Relaxed structures from a DFT study of Si on Ni's site at the antiphase boundary on (112) in NiAl (Pm-3m)

They can include metastable forms and reference structures, such as a clean host or a free molecule. Learned potentials proposed many of the starting structures, and made any amorphous part.

A guest at one site (Al84Ni83Si), relaxed in r2SCAN:
168
Lattice="8.1003 0 0 0 9.9208 0 -2.0251 -2.4997 24.6949" pbc="T T T"
Al 2.016 0.837 0.515
Al 6.078 0.837 0.514
Ni 2.045 3.343 0.501
Ni 6.048 3.344 0.501
Ni 2.023 8.274 0.519
Ni 6.071 8.275 0.519
Al 1.95 5.826 0.556
Al 6.145 5.826 0.557
Ni -0.003 1.664 1.689
Ni 4.047 1.663 1.681
Al -0.003 4.137 1.688
Ni 4.047 6.592 1.652
Ni -0.003 6.654 1.726
Al -0.003 9.111 1.686
Al 4.047 9.101 1.693
Al 4.047 4.111 1.773
Ni 2.024 0.015 2.851
Ni 6.071 0.015 2.851
Al 2.02 2.488 2.857
Al 6.074 2.489 2.857
Ni 2.023 4.974 2.858
Ni 6.071 4.975 2.858
Al 2.035 7.459 2.865
Al 6.06 7.459 2.865
Al -0.003 0.838 4.028
Al 4.047 0.834 4.03
Ni -0.003 3.317 4.016
Al -0.003 5.798 4.036
Al 4.047 5.8 4.033
Ni -0.003 8.276 4.018
Ni 4.047 8.274 4.032
Ni 4.048 3.299 4.064
Ni 2.024 1.671 5.2
Ni 6.071 1.671 5.2
Al 2.019 4.15 5.197
Al 6.076 4.15 5.197
Ni 2.025 6.629 5.197
Ni 6.069 6.629 5.197
Al 2.021 9.113 5.191
Al 6.073 9.113 5.192
Ni -0.003 0.023 6.362
Ni 4.047 0.015 6.368
Al -0.003 2.495 6.37
Al 4.047 2.487 6.387
Ni -0.003 4.984 6.369
Ni 4.048 4.977 6.371
Al -0.003 7.457 6.369
Al 4.047 7.453 6.375
Al 2.022 0.848 7.533
Al 6.073 0.848 7.534
Ni 2.021 3.333 7.52
Ni 6.074 3.332 7.521
Al 2.022 5.81 7.533
Al 6.072 5.81 7.533
Ni 2.022 8.294 7.515
Ni 6.073 8.293 7.516
Al -0.003 -0.84 8.706
Al 4.047 -0.842 8.709
Ni 4.047 1.649 8.743
Ni -0.003 1.652 8.738
Al -0.003 4.12 8.709
Al 4.047 4.118 8.711
Ni -0.003 6.613 8.735
Ni 4.048 6.609 8.738
Ni 2.021 0.05 9.82
Ni 6.073 0.05 9.821
Al 2.022 2.562 9.847
Al 6.073 2.562 9.848
Ni 2.022 5.01 9.818
Ni 6.072 5.011 9.82
Al 2.022 7.522 9.842
Al 6.073 7.523 9.844
Al -0.003 0.667 10.994
Al 4.047 0.663 10.995
Al -0.002 5.628 10.992
Al 4.046 5.625 10.993
Ni -0.002 3.135 11.112
Ni 4.047 3.132 11.113
Ni -0.001 8.096 11.109
Ni 4.046 8.092 11.11
Ni 2.023 -0.665 12.268
Ni 6.071 -0.669 12.269
Ni 2.022 4.296 12.265
Ni 6.072 4.293 12.266
Al 2.023 1.803 12.385
Al 6.072 1.8 12.386
Al 2.023 6.764 12.383
Al 6.072 6.761 12.384
Al -0.004 -0.095 13.534
Al 4.047 -0.094 13.536
Al -0.003 4.866 13.53
Al 4.047 4.866 13.531
Ni -0.003 2.417 13.558
Ni 4.047 2.418 13.56
Ni -0.004 7.378 13.557
Ni 4.048 7.379 13.558
Ni 2.022 0.819 14.64
Ni 6.073 0.815 14.643
Ni 2.022 5.78 14.635
Ni 6.072 5.776 14.64
Al 2.022 3.311 14.667
Al 6.072 3.308 14.669
Al 2.022 8.27 14.669
Al 6.072 8.268 14.672
Al -0.003 1.618 15.845
Al 4.047 1.618 15.846
Al -0.003 6.58 15.844
Al 4.048 6.58 15.845
Ni -0.003 -0.865 15.862
Ni 4.047 -0.865 15.863
Ni -0.005 4.096 15.857
Ni 4.049 4.095 15.858
Al 2.022 -0.025 17.003
Al 6.072 -0.029 17.009
Ni 6.072 2.444 17.009
Ni 2.022 2.451 17.007
Al 2.022 4.941 16.991
Al 6.072 4.933 17.008
Ni 2.022 7.413 17.01
Ni 6.072 7.405 17.016
Al -0.004 -1.685 18.186
Al 4.048 -1.685 18.187
Ni 0 0.799 18.181
Ni 4.044 0.798 18.181
Al -0.007 3.278 18.181
Al 4.05 3.278 18.181
Ni -0.002 5.757 18.178
Ni 4.045 5.757 18.178
Ni 2.022 -0.846 19.346
Al 2.022 1.628 19.345
Al 6.072 1.63 19.342
Ni 2.022 4.129 19.314
Al 2.022 6.594 19.348
Ni 6.072 -0.848 19.36
Ni 6.072 4.111 19.363
Al 6.072 6.59 19.35
Al 0.01 -0.031 20.513
Al 4.035 -0.031 20.513
Ni -0.002 2.453 20.52
Ni 4.046 2.454 20.52
Al -0.005 4.939 20.521
Al 4.049 4.94 20.521
Ni -0.001 7.413 20.527
Ni 4.045 7.413 20.528
Al 2.022 3.317 21.604
Al 2.022 -1.673 21.685
Al 6.072 -1.683 21.692
Ni 2.022 0.836 21.726
Ni 6.072 0.774 21.651
Al 6.072 3.291 21.69
Ni 2.022 5.765 21.696
Ni 6.072 5.764 21.69
Al -0.076 1.602 22.822
Al 4.12 1.602 22.821
Ni -0.001 -0.847 22.86
Ni 4.046 -0.846 22.859
Ni 0.022 4.084 22.877
Ni 4.023 4.084 22.877
Al -0.009 6.591 22.864
Al 4.053 6.591 22.863
Al 2.022 -0.093 24.035
Al 6.072 -0.023 24.043
Si 2.022 2.464 24.036
Ni 6.072 2.464 24.037
Al 2.022 5.021 24.038
Al 6.073 4.951 24.03
Ni 2.022 7.425 24.036
Ni 6.072 7.424 24.037
